Relaxed structures: C2/m CuAl(10-1) on R-3m RbHoO2(10-14)

2 cells of CuAl(10-1) on 3 of RbHoO2(10-14), with [010] along [3-2-1-1]; the film is strained by +2.7% and −3.9% in the plane and +0.7% along its normal. The learned potential PET-MAD placed the film on the substrate, for up to three pairs of terminations. DFT then relaxed up to 6 Å on each side of the interface, with the rest of the substrate held and the rest of the film rigid, and the same atoms of each slab alone.

The interface (40 Al, 40 Cu, 24 Ho, 48 O and 24 Rb atoms), relaxed in r2SCAN+rVV10:
176
Lattice="3.4455 7.5995 0 -6.891 7.5995 0 0 0 48" pbc="T T F"
Rb -1.715 4.194 7.29
Rb 1.731 4.194 7.29
Rb -1.715 11.794 7.29
O -3.449 6.557 7.586
O -0.004 6.556 7.586
O -3.449 14.156 7.586
Ho -5.17 7.948 7.851
Ho -1.725 7.948 7.851
Ho 1.721 7.948 7.851
O -0.002 1.918 7.958
O -3.448 9.517 7.958
O -0.002 9.517 7.958
O -5.17 8.127 10.03
O -1.724 8.127 10.03
O 1.721 8.127 10.03
Ho -0.001 2.07 10.238
Rb -3.443 5.758 10.24
Rb 0.003 5.758 10.24
Ho -3.447 9.67 10.238
Ho -0.001 9.67 10.238
Rb -3.443 13.357 10.24
O -1.724 3.526 10.523
O -5.17 11.125 10.523
O -1.724 11.125 10.523
O 0 2.098 12.58
O -3.446 9.698 12.58
O 0 9.698 12.58
Ho -1.723 3.588 12.831
Rb -5.168 7.388 12.831
Rb -1.723 7.388 12.831
Rb 1.723 7.388 12.831
Ho -5.168 11.188 12.831
Ho -1.723 11.188 12.831
O -3.446 5.078 13.083
O 0 5.078 13.083
O -3.446 12.678 13.083
O -1.723 3.661 15.122
O -5.168 11.26 15.122
O -1.723 11.26 15.122
Rb 0 1.351 15.374
Ho -3.446 5.151 15.374
Ho 0 5.151 15.374
Rb -3.446 8.95 15.374
Rb 0 8.95 15.374
Ho -3.446 12.75 15.374
O -5.168 6.641 15.626
O -1.723 6.641 15.626
O 1.723 6.641 15.626
O -3.446 5.223 17.664
O 0 5.223 17.664
O -3.446 12.822 17.664
Rb -1.723 2.913 17.916
Ho -5.168 6.713 17.916
Ho -1.723 6.713 17.916
Ho 1.723 6.713 17.916
Rb -5.168 10.512 17.916
Rb -1.723 10.512 17.916
O 0 0.603 18.168
O -3.446 8.203 18.168
O 0 8.203 18.168
O -5.168 6.785 20.206
O -1.723 6.785 20.206
O 1.723 6.785 20.206
Ho 0 0.675 20.458
Rb -3.446 4.475 20.458
Rb 0 4.475 20.458
Ho -3.446 8.275 20.458
Ho 0 8.275 20.458
Rb -3.446 12.075 20.458
O -1.723 2.165 20.71
O -5.168 9.765 20.71
O -1.723 9.765 20.71
O -3.443 8.369 22.704
O 0.01 8.362 22.749
O 0.012 0.743 22.754
Rb -1.629 5.975 22.929
Ho -1.713 2.226 23.024
Rb -5.205 6.045 23.017
Ho -5.16 9.788 22.985
Ho -1.69 9.845 22.989
Rb 1.666 6.053 23.161
O 0.006 11.34 23.227
O -3.524 11.319 23.398
O 0.121 3.639 23.473
O -1.775 2.31 25.228
O -1.693 9.981 25.174
Rb -3.197 7.496 25.254
O -1.658 5.156 25.448
Ho -3.375 3.797 25.505
Ho -3.366 11.32 25.623
Ho -0.134 3.74 25.747
Rb 3.11 7.585 25.702
O -1.836 13.061 25.739
O -4.979 9.706 25.75
Rb -0.089 7.768 25.96
O 1.731 4.991 26.4
Al -5.213 5.751 27.531
Al -4.905 9.102 27.499
Al 1.568 5.201 28.229
Al -1.457 10.814 28.248
Al -3.124 7.223 28.384
Cu 0.896 9.926 28.427
Cu -0.833 6.161 28.571
Al -0.275 1.384 28.842
Al -2.7 4.657 28.964
Cu -0.511 3.831 29.328
Cu 1.253 7.489 29.323
Al -0.882 8.459 29.418
Cu -3.402 14.151 29.354
Cu -3.075 9.438 29.485
Cu -5.227 10.492 29.518
Cu -4.639 5.613 29.924
Al -3.313 11.857 30.251
Al -5.017 8.049 30.397
Cu -2.623 7.003 30.721
Cu -0.954 10.793 30.66
Al 1.335 9.793 30.828
Al -0.319 5.989 30.883
Al 0.332 3.383 31.609
Al 2.102 7.208 31.582
Cu -4.209 9.988 31.822
Cu -2.557 13.778 31.884
Al -1.877 8.929 32.125
Al -3.575 5.123 32.163
Cu -3.906 7.56 32.823
Cu -2.18 11.359 32.816
Al -6.007 8.501 32.949
Cu 0.013 10.37 32.947
Al -4.311 12.274 32.875
Cu -1.702 6.574 32.98
Cu -1.235 1.801 33.09
Cu 0.492 5.6 33.136
Al -1.53 4.216 33.773
Al 0.193 8.016 33.773
Cu 0.809 3.181 34.054
Cu 2.532 6.981 34.054
Al -3.773 9.785 34.259
Al -2.05 13.584 34.259
Al -3.061 7.153 35.054
Al -1.338 10.953 35.054
Cu -0.751 6.155 35.26
Cu 0.972 9.955 35.26
Al -0.132 1.318 35.542
Al 1.591 5.118 35.542
Cu -0.444 3.739 36.143
Cu 1.279 7.539 36.143
Cu -5.124 10.358 36.33
Cu -3.401 14.158 36.33
Al -2.544 4.656 36.423
Al -0.821 8.456 36.423
Cu -4.669 5.591 36.552
Cu -2.946 9.391 36.552
Al -5.025 8.029 37.234
Al -3.302 11.829 37.234
Cu -2.583 6.956 37.371
Cu -0.86 10.756 37.371
Al -0.265 5.937 37.672
Al 1.458 9.737 37.672
Al 0.472 3.314 38.353
Al 2.195 7.114 38.353
Cu -4.217 9.95 38.837
Cu -2.494 13.75 38.837
Al -3.649 5.136 39.033
Al -1.927 8.935 39.033
Cu -3.879 7.52 39.382
Cu -2.156 11.32 39.382
Cu -1.674 6.541 39.658
Cu 0.048 10.341 39.658
Cu -1.197 1.763 39.938
Cu 0.525 5.563 39.938
Al -5.924 8.409 40.036
Al -4.202 12.209 40.036
Al -1.465 4.166 40.269
Al 0.258 7.966 40.269
Cu 0.789 3.168 40.694
Cu 2.511 6.968 40.694

The strained slab of C2/m CuAl(10-1) alone (40 Al and 40 Cu atoms), relaxed in r2SCAN+rVV10:
80
Lattice="3.4455 7.5995 0 -6.891 7.5995 0 0 0 26.88" pbc="T T F"
Al -4.863 8.806 6.918
Al -2.091 13.659 6.893
Al -2.985 7.131 7.426
Al -1.427 11.07 7.36
Cu 0.876 10.005 7.745
Cu -0.753 6.164 7.763
Al -0.316 1.361 7.987
Al 1.494 5.2 8.199
Al -2.632 4.712 8.368
Al -0.907 8.52 8.395
Cu -0.513 3.778 8.666
Cu 1.218 7.59 8.68
Cu -3.033 9.432 8.712
Cu -5.231 10.403 8.811
Cu -3.462 14.218 8.855
Cu -4.641 5.621 9.157
Al -3.231 11.807 9.546
Al -4.965 8.029 9.639
Cu -2.64 7.036 9.924
Cu -0.925 10.784 9.857
Al 1.343 9.808 10.113
Al -0.415 6.042 10.16
Al 0.354 3.413 10.893
Al 2.072 7.23 10.906
Cu -4.189 9.978 11.093
Cu -2.525 13.802 11.168
Al -1.842 8.938 11.299
Al -3.548 5.132 11.372
Cu -2.161 11.373 12.049
Cu -3.888 7.582 12.074
Cu -1.698 6.604 12.238
Al -6.001 8.518 12.192
Cu 0.014 10.385 12.213
Al -4.286 12.285 12.162
Cu -1.226 1.827 12.373
Cu 0.504 5.619 12.385
Al -1.52 4.237 13.035
Al 0.203 8.037 13.035
Cu 0.818 3.202 13.315
Cu 2.541 7.002 13.315
Al -3.763 9.806 13.521
Al -2.04 13.605 13.521
Al -3.052 7.174 14.316
Al -1.329 10.974 14.316
Cu -0.742 6.176 14.521
Cu 0.981 9.976 14.521
Al -0.122 1.339 14.803
Al 1.601 5.139 14.803
Cu -0.435 3.76 15.404
Cu 1.288 7.56 15.404
Cu -5.114 10.379 15.592
Cu -3.392 14.178 15.592
Al -2.535 4.677 15.684
Al -0.812 8.477 15.684
Cu -4.659 5.612 15.813
Cu -2.937 9.412 15.813
Al -5.015 8.05 16.496
Al -3.292 11.85 16.496
Cu -2.573 6.977 16.633
Cu -0.851 10.777 16.633
Al -0.255 5.958 16.933
Al 1.467 9.758 16.933
Al 0.482 3.335 17.615
Al 2.204 7.134 17.615
Cu -4.207 9.971 18.099
Cu -2.485 13.771 18.099
Al -3.64 5.156 18.294
Al -1.917 8.956 18.294
Cu -3.869 7.541 18.643
Cu -2.146 11.341 18.643
Cu -1.665 6.562 18.919
Cu 0.058 10.362 18.919
Cu -1.188 1.784 19.199
Cu 0.535 5.584 19.199
Al -5.915 8.43 19.297
Al -4.192 12.23 19.297
Al -1.455 4.187 19.53
Al 0.267 7.987 19.53
Cu 0.798 3.189 19.956
Cu 2.521 6.988 19.956

The interface (40 Al, 40 Cu, 24 Ho, 48 O and 24 Rb atoms), relaxed in r2SCAN+rVV10:
176
Lattice="3.4455 7.5995 0 -6.891 7.5995 0 0 0 48" pbc="T T F"
Rb -1.715 4.194 7.203
Rb 1.731 4.194 7.203
Rb -1.715 11.794 7.203
O -3.449 6.557 7.499
O -0.004 6.556 7.499
O -3.449 14.156 7.499
Ho -5.17 7.948 7.764
Ho -1.725 7.948 7.764
Ho 1.721 7.948 7.764
O -0.002 1.918 7.871
O -3.448 9.517 7.871
O -0.002 9.517 7.871
O -5.17 8.127 9.943
O -1.724 8.127 9.943
O 1.721 8.127 9.943
Ho -0.001 2.07 10.15
Rb -3.443 5.758 10.153
Rb 0.003 5.758 10.153
Ho -3.447 9.67 10.15
Ho -0.001 9.67 10.15
Rb -3.443 13.357 10.153
O -1.724 3.526 10.435
O -5.17 11.125 10.435
O -1.724 11.125 10.435
O 0 2.098 12.492
O -3.446 9.698 12.492
O 0 9.698 12.492
Ho -1.723 3.588 12.744
Rb -5.168 7.388 12.744
Rb -1.723 7.388 12.744
Rb 1.723 7.388 12.744
Ho -5.168 11.188 12.744
Ho -1.723 11.188 12.744
O -3.446 5.078 12.996
O 0 5.078 12.996
O -3.446 12.678 12.996
O -1.723 3.661 15.035
O -5.168 11.26 15.035
O -1.723 11.26 15.035
Rb 0 1.351 15.287
Ho -3.446 5.151 15.287
Ho 0 5.151 15.287
Rb -3.446 8.95 15.287
Rb 0 8.95 15.287
Ho -3.446 12.75 15.287
O -5.168 6.641 15.538
O -1.723 6.641 15.538
O 1.723 6.641 15.538
O -3.446 5.223 17.577
O 0 5.223 17.577
O -3.446 12.822 17.577
Rb -1.723 2.913 17.829
Ho -5.168 6.713 17.829
Ho -1.723 6.713 17.829
Ho 1.723 6.713 17.829
Rb -5.168 10.512 17.829
Rb -1.723 10.512 17.829
O 0 0.603 18.081
O -3.446 8.203 18.081
O 0 8.203 18.081
O -5.168 6.785 20.119
O -1.723 6.785 20.119
O 1.723 6.785 20.119
Ho 0 0.675 20.371
Rb -3.446 4.475 20.371
Rb 0 4.475 20.371
Ho -3.446 8.275 20.371
Ho 0 8.275 20.371
Rb -3.446 12.075 20.371
O -1.723 2.165 20.623
O -5.168 9.765 20.623
O -1.723 9.765 20.623
O -0.024 0.761 22.648
O -3.457 8.346 22.636
O 0.014 8.349 22.648
Ho -1.716 2.241 22.922
Rb -5.159 6.054 22.91
Ho -5.173 9.804 22.918
Ho -1.742 9.798 22.884
Rb 1.748 6.035 22.962
Rb -1.801 6.089 23.071
O -3.468 11.29 23.178
O 0.013 11.305 23.188
O -0.03 3.771 23.267
O -1.729 9.834 25.117
O -5.218 9.917 25.126
O -1.715 2.341 25.256
Rb 0.025 7.696 25.381
Ho -3.384 11.286 25.402
Ho -0.135 11.364 25.392
O -1.775 12.741 25.405
Ho 0.038 3.709 25.51
Rb -6.786 7.557 25.49
O 1.849 5.205 25.858
O -1.904 5.208 25.989
Rb -3.487 7.703 26.078
Cu -1.76 2.447 27.592
Al 2.038 5.363 27.667
Al -2.009 4.99 27.811
Cu -0.143 6.442 28.03
Al 0.429 1.626 28.442
Cu 0.088 4.03 28.604
Cu 1.903 7.714 28.574
Al -0.187 8.769 28.616
Cu -4.513 10.668 28.688
Cu -2.802 14.401 28.742
Cu -2.33 9.659 28.948
Cu -3.993 5.844 28.957
Al -2.585 12.053 29.293
Cu -0.253 11.086 29.375
Al -4.247 8.227 29.473
Cu -1.96 7.19 29.559
Al -1.55 2.527 30.039
Al 0.327 6.189 30.206
Al 1.006 3.563 30.78
Al 2.759 7.472 30.804
Cu -5.287 6.374 31.01
Cu -3.567 10.216 31.026
Al -2.853 5.299 31.112
Al -1.187 9.151 31.18
Cu -3.206 7.742 31.875
Cu -1.476 11.572 31.878
Al -3.62 12.504 31.948
Al -5.333 8.683 32.042
Cu -1.051 6.79 32.118
Cu 0.678 10.605 32.102
Cu -0.564 2.013 32.273
Cu 1.19 5.807 32.365
Al -0.874 4.431 32.884
Al 0.85 8.243 32.877
Cu 1.494 3.386 33.187
Cu 3.217 7.185 33.187
Al -4.81 6.19 33.392
Al -3.087 9.989 33.392
Al -2.376 7.358 34.187
Al -0.653 11.158 34.187
Cu -1.788 2.56 34.393
Cu -0.066 6.36 34.393
Al 0.554 1.523 34.675
Al 2.277 5.322 34.675
Cu 0.236 3.955 35.379
Cu 1.959 7.755 35.379
Al -1.868 4.866 35.505
Al -0.145 8.666 35.505
Cu -4.451 10.57 35.487
Cu -2.729 14.369 35.487
Cu -3.979 5.797 35.658
Cu -2.256 9.597 35.658
Al -4.334 8.235 36.353
Al -2.611 12.034 36.353
Cu -1.906 7.167 36.535
Cu -0.184 10.966 36.535
Al -1.319 2.353 36.821
Al 0.403 6.153 36.821
Al 1.13 3.531 37.586
Al 2.853 7.331 37.586
Cu -5.235 6.353 37.84
Cu -3.512 10.153 37.84
Al -2.889 5.316 38.122
Al -1.166 9.115 38.122
Cu -3.204 7.737 38.569
Cu -1.481 11.537 38.569
Cu -0.958 6.747 38.877
Cu 0.765 10.546 38.877
Cu -0.481 1.967 39.07
Cu 1.241 5.767 39.07
Al -5.235 8.613 39.325
Al -3.513 12.412 39.325
Al -0.758 4.376 39.596
Al 0.965 8.175 39.596
Cu -5.34 10.947 39.948
Cu -3.618 14.746 39.948
Al -4.743 6.091 40.332
Al -3.02 9.891 40.332
Al -2.336 7.263 40.81
Al -0.613 11.062 40.81

The strained slab of C2/m CuAl(10-1) alone (40 Al and 40 Cu atoms), relaxed in r2SCAN+rVV10:
80
Lattice="3.4455 7.5995 0 -6.891 7.5995 0 0 0 26.88" pbc="T T F"
Cu -1.866 2.596 6.94
Cu -0.143 6.396 6.94
Al 0.405 1.589 7.269
Al 2.128 5.388 7.269
Cu 0.138 3.99 7.646
Al -2.008 4.942 7.604
Cu 1.861 7.789 7.644
Al -0.285 8.741 7.606
Cu -4.565 10.617 7.906
Cu -2.842 14.417 7.907
Cu -4.084 5.838 8.186
Cu -2.361 9.637 8.186
Al -4.311 8.223 8.561
Al -2.589 12.023 8.561
Cu -2.02 7.215 8.733
Cu -0.297 11.015 8.733
Al -1.536 2.445 9.248
Al 0.185 6.242 9.248
Al 0.948 3.632 9.93
Al 2.67 7.432 9.93
Cu -5.368 6.409 10.197
Cu -3.645 10.209 10.198
Al -2.936 5.332 10.346
Al -1.213 9.133 10.347
Cu -3.263 7.767 11.045
Cu -1.54 11.567 11.045
Al -5.397 8.702 11.168
Al -3.675 12.502 11.168
Cu -1.099 6.806 11.277
Cu 0.623 10.606 11.277
Cu -0.61 2.023 11.443
Cu 1.113 5.823 11.443
Al -0.913 4.441 12.045
Al 0.81 8.24 12.046
Cu 1.436 3.396 12.345
Cu 3.159 7.195 12.345
Al -4.869 6.199 12.55
Al -3.146 9.999 12.55
Al -2.434 7.368 13.345
Al -0.712 11.168 13.345
Cu -1.847 2.57 13.551
Cu -0.124 6.37 13.551
Al 0.495 1.533 13.832
Al 2.218 5.332 13.832
Cu 0.178 3.965 14.537
Cu 1.901 7.765 14.537
Cu -4.51 10.58 14.645
Cu -2.787 14.379 14.645
Al -1.927 4.876 14.663
Al -0.204 8.676 14.663
Cu -4.038 5.807 14.816
Cu -2.315 9.607 14.816
Al -4.393 8.244 15.511
Al -2.67 12.044 15.511
Cu -1.965 7.177 15.692
Cu -0.242 10.976 15.692
Al -1.378 2.363 15.979
Al 0.345 6.162 15.979
Al 1.072 3.541 16.743
Al 2.794 7.341 16.743
Cu -5.293 6.363 16.998
Cu -3.571 10.163 16.998
Al -2.947 5.326 17.28
Al -1.224 9.125 17.28
Cu -3.262 7.747 17.726
Cu -1.54 11.547 17.726
Cu -1.017 6.757 18.034
Cu 0.706 10.556 18.034
Cu -0.54 1.977 18.228
Cu 1.183 5.777 18.228
Al -5.294 8.623 18.483
Al -3.571 12.422 18.483
Al -0.816 4.386 18.754
Al 0.907 8.185 18.754
Cu 1.492 3.357 19.105
Cu 3.215 7.157 19.105
Al -4.801 6.101 19.49
Al -3.079 9.901 19.49
Al -2.394 7.272 19.968
Al -0.672 11.072 19.968

The interface (40 Al, 40 Cu, 24 Ho, 48 O and 24 Rb atoms), relaxed in r2SCAN+rVV10:
176
Lattice="3.4455 7.5995 0 -6.891 7.5995 0 0 0 48" pbc="T T F"
Rb -1.715 4.194 7.184
Rb 1.731 4.194 7.184
Rb -1.715 11.794 7.184
O -3.449 6.557 7.48
O -0.004 6.556 7.48
O -3.449 14.156 7.48
Ho -5.17 7.948 7.745
Ho -1.725 7.948 7.745
Ho 1.721 7.948 7.745
O -0.002 1.918 7.852
O -3.448 9.517 7.852
O -0.002 9.517 7.852
O -5.17 8.127 9.924
O -1.724 8.127 9.924
O 1.721 8.127 9.924
Ho -0.001 2.07 10.131
Rb -3.443 5.758 10.134
Rb 0.003 5.758 10.134
Ho -3.447 9.67 10.131
Ho -0.001 9.67 10.131
Rb -3.443 13.357 10.134
O -1.724 3.526 10.416
O -5.17 11.125 10.416
O -1.724 11.125 10.416
O 0 2.098 12.473
O -3.446 9.698 12.473
O 0 9.698 12.473
Ho -1.723 3.588 12.725
Rb -5.168 7.388 12.725
Rb -1.723 7.388 12.725
Rb 1.723 7.388 12.725
Ho -5.168 11.188 12.725
Ho -1.723 11.188 12.725
O -3.446 5.078 12.977
O 0 5.078 12.977
O -3.446 12.678 12.977
O -1.723 3.661 15.016
O -5.168 11.26 15.016
O -1.723 11.26 15.016
Rb 0 1.351 15.268
Ho -3.446 5.151 15.268
Ho 0 5.151 15.268
Rb -3.446 8.95 15.268
Rb 0 8.95 15.268
Ho -3.446 12.75 15.268
O -5.168 6.641 15.52
O -1.723 6.641 15.52
O 1.723 6.641 15.52
O -3.446 5.223 17.558
O 0 5.223 17.558
O -3.446 12.822 17.558
Rb -1.723 2.913 17.81
Ho -5.168 6.713 17.81
Ho -1.723 6.713 17.81
Ho 1.723 6.713 17.81
Rb -5.168 10.512 17.81
Rb -1.723 10.512 17.81
O 0 0.603 18.062
O -3.446 8.203 18.062
O 0 8.203 18.062
O -5.168 6.785 20.1
O -1.723 6.785 20.1
O 1.723 6.785 20.1
Ho 0 0.675 20.352
Rb -3.446 4.475 20.352
Rb 0 4.475 20.352
Ho -3.446 8.275 20.352
Ho 0 8.275 20.352
Rb -3.446 12.075 20.352
O -1.723 2.165 20.604
O -5.168 9.765 20.604
O -1.723 9.765 20.604
O 0.012 0.738 22.642
O -3.457 8.35 22.623
O 0.013 8.357 22.628
Ho -1.705 2.221 22.86
Rb -1.725 6.063 22.873
Ho -5.167 9.811 22.926
Ho -1.73 9.803 22.901
Rb -5.131 6.103 22.995
Rb 1.727 6.09 23.031
O 0.044 3.729 23.177
O -0.034 11.313 23.165
O -3.439 11.373 23.338
O -1.688 2.269 25.07
O -1.74 9.835 25.104
O -5.171 9.889 25.154
Ho -0.085 3.768 25.409
O -1.753 5.153 25.351
Ho 0.087 11.282 25.379
Rb -0.038 7.732 25.535
Ho -3.433 11.154 25.533
Rb -6.784 7.62 25.752
Rb -3.369 7.458 25.954
O 1.812 5.214 26.174
O -1.671 12.433 26.359
Al 1.479 5.686 27.866
Al -1.38 12.101 28.11
Al -0.058 2.239 28.221
Cu -2.452 3.264 28.322
Cu -0.68 7.001 28.491
Cu -1.012 9.628 29.012
Al -0.668 4.681 29.133
Al 1.094 8.51 29.051
Cu -2.803 5.635 29.2
Al -2.889 8.08 29.163
Cu -3.206 10.509 29.282
Cu -4.924 6.683 29.403
Cu 3.194 7.611 29.453
Cu 1.463 3.813 29.572
Al -3.388 12.822 30.029
Al -5.204 9.044 30.155
Cu 1.19 6.235 30.396
Cu -0.679 2.47 30.535
Al -2.935 3.468 30.683
Al -1.081 7.032 30.837
Al -1.869 9.793 31.395
Al -3.618 6.028 31.467
Cu -5.938 7.068 31.686
Cu -4.164 10.877 31.683
Al 0.336 4.329 31.916
Al 2.043 8.106 31.878
Cu 0.634 1.893 32.634
Cu 2.372 5.691 32.618
Al -4.14 8.564 32.732
Al -2.404 12.354 32.688
Cu -1.556 2.867 32.8
Cu 0.205 6.662 32.848
Cu -2.028 7.647 32.958
Cu -0.312 11.436 32.958
Al -1.738 5.23 33.598
Al -0.015 9.03 33.598
Cu -4.076 6.265 33.879
Cu -2.354 10.065 33.879
Al -6.386 7.261 34.084
Al -4.663 11.06 34.084
Al -0.206 2.293 34.879
Al 1.517 6.092 34.879
Cu -2.516 3.291 35.084
Cu -0.793 7.091 35.084
Al -3.136 8.128 35.366
Al -1.413 11.928 35.366
Cu -2.819 5.706 35.989
Cu -1.096 9.506 35.989
Al -0.722 4.787 36.249
Cu -5.026 6.684 36.153
Al 1.001 8.587 36.249
Cu -3.303 10.484 36.153
Cu 1.39 3.859 36.32
Cu 3.113 7.659 36.32
Al -5.155 9.025 37.048
Al -3.433 12.825 37.048
Cu -0.627 2.463 37.266
Cu 1.095 6.263 37.266
Al -2.983 3.503 37.493
Al -1.26 7.303 37.493
Al -3.721 6.127 38.223
Al -1.999 9.927 38.223
Cu -5.959 7.1 38.447
Cu -4.236 10.9 38.447
Al 0.344 4.321 38.855
Al 2.066 8.12 38.855
Cu 0.599 1.927 39.471
Cu -1.615 2.907 39.517
Cu 2.322 5.726 39.471
Cu 0.107 6.707 39.517
Cu -2.076 7.679 39.754
Cu -0.354 11.479 39.754
Al -4.209 8.622 39.945
Al -2.487 12.422 39.945
Al -1.827 5.284 40.171
Al -0.104 9.084 40.171
Cu -4.107 6.292 40.597
Cu -2.384 10.091 40.597
Al -6.439 7.328 40.838
Al -4.716 11.128 40.838

The strained slab of C2/m CuAl(10-1) alone (40 Al and 40 Cu atoms), relaxed in r2SCAN+rVV10:
80
Lattice="3.4455 7.5995 0 -6.891 7.5995 0 0 0 25.92" pbc="T T F"
Al -0.044 2.208 6.542
Al 1.679 6.008 6.542
Cu -2.378 3.241 6.799
Cu -0.655 7.041 6.799
Al -2.937 8.047 7.191
Al -1.214 11.847 7.191
Al -0.556 4.711 7.465
Al 1.166 8.51 7.466
Cu -2.697 5.66 7.66
Cu -0.974 9.46 7.659
Cu -4.886 6.627 7.867
Cu -3.163 10.427 7.867
Cu 1.515 3.807 7.967
Cu 3.238 7.607 7.967
Al -5.134 9.016 8.561
Al -3.411 12.816 8.561
Cu -0.549 2.439 8.973
Cu 1.174 6.239 8.973
Al -2.777 3.413 9.182
Al -1.055 7.212 9.182
Al -3.529 6.021 9.926
Al -1.806 9.821 9.926
Cu -5.875 7.065 10.159
Cu -4.152 10.865 10.159
Al 0.371 4.313 10.359
Al 2.094 8.112 10.359
Cu 0.69 1.883 11.12
Cu 2.412 5.682 11.12
Al -4.084 8.555 11.187
Al -2.361 12.354 11.187
Cu -1.496 2.857 11.276
Cu 0.226 6.656 11.276
Cu -1.977 7.634 11.42
Cu -0.254 11.434 11.42
Al -1.688 5.223 12.075
Al 0.035 9.022 12.075
Cu -4.026 6.257 12.356
Cu -2.304 10.057 12.356
Al -6.336 7.253 12.561
Al -4.613 11.053 12.561
Al -0.156 2.285 13.356
Al 1.566 6.085 13.356
Cu -2.466 3.283 13.562
Cu -0.744 7.083 13.562
Al -3.086 8.12 13.844
Al -1.363 11.92 13.844
Cu -2.769 5.699 14.466
Cu -1.047 9.498 14.466
Cu -4.976 6.676 14.63
Cu -3.253 10.476 14.63
Al -0.672 4.779 14.726
Al 1.051 8.579 14.726
Cu 1.44 3.851 14.797
Cu 3.163 7.651 14.797
Al -5.106 9.018 15.525
Al -3.383 12.818 15.525
Cu -0.577 2.455 15.744
Cu 1.145 6.255 15.744
Al -2.933 3.496 15.97
Al -1.21 7.295 15.97
Al -3.672 6.119 16.7
Al -1.949 9.919 16.7
Cu -5.909 7.092 16.924
Cu -4.186 10.892 16.924
Al 0.393 4.313 17.332
Al 2.116 8.113 17.332
Cu 0.649 1.919 17.948
Cu 2.372 5.719 17.948
Cu -1.565 2.9 17.994
Cu 0.157 6.699 17.994
Cu -2.027 7.671 18.231
Cu -0.304 11.471 18.231
Al -4.159 8.614 18.423
Al -2.437 12.414 18.423
Al -1.777 5.277 18.648
Al -0.055 9.076 18.648
Cu -4.057 6.284 19.074
Cu -2.334 10.084 19.074
Al -6.389 7.321 19.315
Al -4.667 11.12 19.315
